Relaxed structures from a DFT study of cleavage through a sheet of Pb on Si sites in the (111) plane of Si (Fd-3m); 1.95 Pb per nm² or 1 per 4 primitive cells of the plane, neutral cell, cut between atomic planes 2.36 Å apart

They can include metastable forms, forms that only their symmetry keeps from distorting, and reference structures, such as a clean host or a free molecule. Many lattices were held, and may come from another functional. Learned potentials proposed many of the starting structures, and made any amorphous part.

A slab (1 Pb and 47 Si atoms), relaxed in r2SCAN with the first 16 atoms held:
48
Lattice="7.6933 0 0 3.8467 6.6626 0 0 0 29" pbc="T T F"
Si 3.845 0 12.532
Si 7.691 0 12.532
Si 5.768 3.331 12.532
Si 9.615 3.331 12.532
Si 1.921 1.11 13.317
Si 5.768 1.11 13.317
Si 3.845 4.442 13.317
Si 7.691 4.442 13.317
Si 1.921 1.11 15.672
Si 5.768 1.11 15.672
Si 3.845 4.442 15.672
Si 7.691 4.442 15.672
Si 3.845 2.221 16.458
Si 7.691 2.221 16.458
Si 5.768 5.552 16.458
Si 9.615 5.552 16.458
Si 7.691 1.148 5.849
Si 3.845 1.148 5.851
Si 1.921 0.023 6.338
Si 5.768 0.023 6.338
Si 5.768 4.509 7.121
Si 9.615 4.509 7.121
Si 3.845 3.119 7.168
Si 7.691 3.119 7.168
Si 5.768 5.482 9.339
Si 9.615 5.482 9.339
Si 3.845 2.284 9.402
Si 7.691 2.283 9.401
Si 3.845 6.654 10.077
Si 7.691 6.654 10.077
Si 1.921 3.317 10.249
Si 5.768 3.317 10.249
Si 3.845 2.229 18.805
Si 5.761 5.55 18.805
Si 9.621 5.55 18.805
Si 7.691 2.221 18.853
Si 3.845 0.001 19.547
Si 1.933 3.339 19.61
Si 5.757 3.339 19.61
Si 3.845 6.65 19.612
Si 3.845 0.004 21.947
Si 2.031 3.399 21.989
Si 5.658 3.399 21.989
Si 3.845 6.539 21.99
Si 1.873 1.143 22.267
Si 5.816 1.143 22.267
Si 7.691 4.391 22.269
Pb 3.845 4.445 23.713

A slab (1 Pb and 47 Si atoms), relaxed in r2SCAN with the first 16 atoms held:
48
Lattice="7.6933 0 0 3.8467 6.6626 0 0 0 29" pbc="T T F"
Si 0 0 12.532
Si 3.847 0 12.532
Si 1.923 3.331 12.532
Si 5.77 3.331 12.532
Si 1.923 1.11 13.317
Si 5.77 1.11 13.317
Si 3.847 4.442 13.317
Si 7.693 4.442 13.317
Si 1.923 1.11 15.672
Si 5.77 1.11 15.672
Si 3.847 4.442 15.672
Si 7.693 4.442 15.672
Si 3.847 2.221 16.458
Si 7.693 2.221 16.458
Si 5.77 5.552 16.458
Si 9.617 5.552 16.458
Si 3.846 1.14 5.85
Si 7.692 1.14 5.85
Si 1.922 0.016 6.339
Si 5.769 0.016 6.339
Si 5.769 4.501 7.118
Si 9.616 4.501 7.119
Si 3.846 3.111 7.168
Si 7.692 3.111 7.168
Si 5.769 5.481 9.335
Si 9.616 5.48 9.337
Si 3.847 2.283 9.402
Si 7.692 2.283 9.402
Si 3.846 6.652 10.077
Si 7.693 6.652 10.077
Si 1.923 3.315 10.25
Si 5.769 3.317 10.25
Si 5.772 5.557 18.743
Si 9.618 5.594 18.744
Si 3.845 2.234 18.903
Si 7.697 2.234 18.903
Si 9.618 3.416 19.615
Si 3.865 6.611 19.595
Si 7.678 6.612 19.596
Si 5.771 3.391 19.665
Si 9.619 4.443 21.784
Si 3.858 5.77 21.83
Si 7.687 5.771 21.831
Si 5.772 4.316 21.909
Si 5.773 2.094 22.699
Pb 1.932 2.114 22.875
Si 4.051 0.815 23.467
Si 7.501 0.819 23.458

A slab (1 Pb and 47 Si atoms, net moment 1.9 μB), relaxed in r2SCAN with the first 16 atoms held:
48
Lattice="7.6933 0 0 3.8467 6.6626 0 0 0 29" pbc="T T F"
Si 3.845 0 12.532
Si 7.691 0 12.532
Si 5.768 3.331 12.532
Si 9.615 3.331 12.532
Si 1.921 1.11 13.317
Si 5.768 1.11 13.317
Si 3.845 4.442 13.317
Si 7.691 4.442 13.317
Si 1.921 1.11 15.672
Si 5.768 1.11 15.672
Si 3.845 4.442 15.672
Si 7.691 4.442 15.672
Si 3.845 2.221 16.458
Si 7.691 2.221 16.458
Si 5.768 5.552 16.458
Si 9.615 5.552 16.458
Si 3.845 1.151 5.848
Si 7.691 1.151 5.845
Si 1.921 0.029 6.337
Si 5.768 0.029 6.337
Si 5.768 4.512 7.121
Si 9.615 4.512 7.121
Si 3.845 3.12 7.168
Si 7.691 3.12 7.168
Si 5.768 5.482 9.338
Si 9.615 5.482 9.338
Si 3.845 2.285 9.402
Si 7.691 2.285 9.401
Si 3.845 6.654 10.077
Si 7.691 6.654 10.077
Si 1.921 3.318 10.25
Si 5.768 3.318 10.25
Si 3.845 2.231 18.804
Si 5.76 5.549 18.804
Si 9.623 5.549 18.804
Si 7.691 2.222 18.851
Si 3.845 0.001 19.536
Si 1.934 3.34 19.611
Si 5.756 3.34 19.611
Si 3.845 6.65 19.612
Si 3.845 0 21.927
Si 2.025 3.393 21.989
Si 5.665 3.393 21.989
Si 3.845 6.544 21.992
Si 1.877 1.138 22.336
Si 5.813 1.138 22.336
Si 7.691 4.391 22.344
Pb 3.845 4.441 23.698

A slab (1 Pb and 47 Si atoms), relaxed in r2SCAN with the first 16 atoms held:
48
Lattice="7.6933 0 0 3.8467 6.6626 0 0 0 29" pbc="T T F"
Si 3.845 0 12.532
Si 7.692 0 12.532
Si 5.769 3.331 12.532
Si 9.615 3.331 12.532
Si 1.922 1.11 13.317
Si 5.769 1.11 13.317
Si 3.845 4.442 13.317
Si 7.692 4.442 13.317
Si 1.922 1.11 15.672
Si 5.769 1.11 15.672
Si 3.845 4.442 15.672
Si 7.692 4.442 15.672
Si 3.845 2.221 16.458
Si 7.692 2.221 16.458
Si 5.769 5.552 16.458
Si 9.615 5.552 16.458
Si 3.845 1.143 5.85
Si 7.692 1.143 5.851
Si 1.922 0.017 6.334
Si 5.768 0.017 6.334
Si 5.769 4.503 7.119
Si 9.615 4.503 7.119
Si 3.845 3.114 7.168
Si 7.692 3.114 7.168
Si 5.769 5.481 9.336
Si 9.615 5.481 9.336
Si 3.845 2.284 9.402
Si 7.692 2.283 9.402
Si 3.845 6.652 10.077
Si 7.692 6.653 10.077
Si 1.922 3.317 10.25
Si 5.769 3.317 10.25
Si 5.751 5.559 18.745
Si 9.632 5.559 18.745
Si 3.845 2.197 18.908
Si 7.692 2.227 18.898
Si 5.762 3.385 19.622
Si 9.622 3.385 19.622
Si 3.845 6.613 19.627
Si 7.692 6.558 19.603
Si 5.716 4.3 21.835
Si 9.668 4.3 21.835
Si 7.692 5.601 21.823
Si 3.845 5.763 21.865
Si 3.845 1.128 22.602
Si 1.909 2.223 22.859
Si 5.781 2.223 22.859
Pb 7.692 0.759 24.101

A periodic cell of the crystal with a sheet of the guest (PbSi47), relaxed in r2SCAN with its height free:
{"group": "P3m1", "cell": {"a": 7.693, "c": 18.98}, "sites": [["Pb", "1a", 0, 0, 0.061], ["Si", "1a", 0, 0, 0.4383], ["Si", "1a", 0, 0, 0.5628], ["Si", "1a", 0, 0, 0.9252], ["Si", "1b", "1/3", "2/3", 0.2765], ["Si", "1b", "1/3", "2/3", 0.3994], ["Si", "1b", "1/3", "2/3", 0.7709], ["Si", "1b", "1/3", "2/3", 0.8956], ["Si", "1c", "2/3", "1/3", 0.1056], ["Si", "1c", "2/3", "1/3", 0.2302], ["Si", "1c", "2/3", "1/3", 0.603], ["Si", "1c", "2/3", "1/3", 0.726], ["Si", "3d", 0, 0.5, 0.5627], ["Si", "3d", 0.0003, 0.5002, 0.0632], ["Si", "3d", 0.0009, 0.5004, 0.9379], ["Si", "3d", 0.1667, 0.3334, 0.6045], ["Si", "3d", 0.1668, 0.3335, 0.729], ["Si", "3d", 0.1687, 0.3374, 0.2324], ["Si", "3d", 0.1779, 0.3557, 0.1091], ["Si", "3d", 0.3334, 0.1667, 0.3967], ["Si", "3d", 0.3336, 0.1668, 0.2721], ["Si", "3d", 0.3368, 0.1684, 0.7691], ["Si", "3d", 0.3384, 0.1692, 0.8932], ["Si", "3d", 0.5004, 0.0007, 0.4388]]}
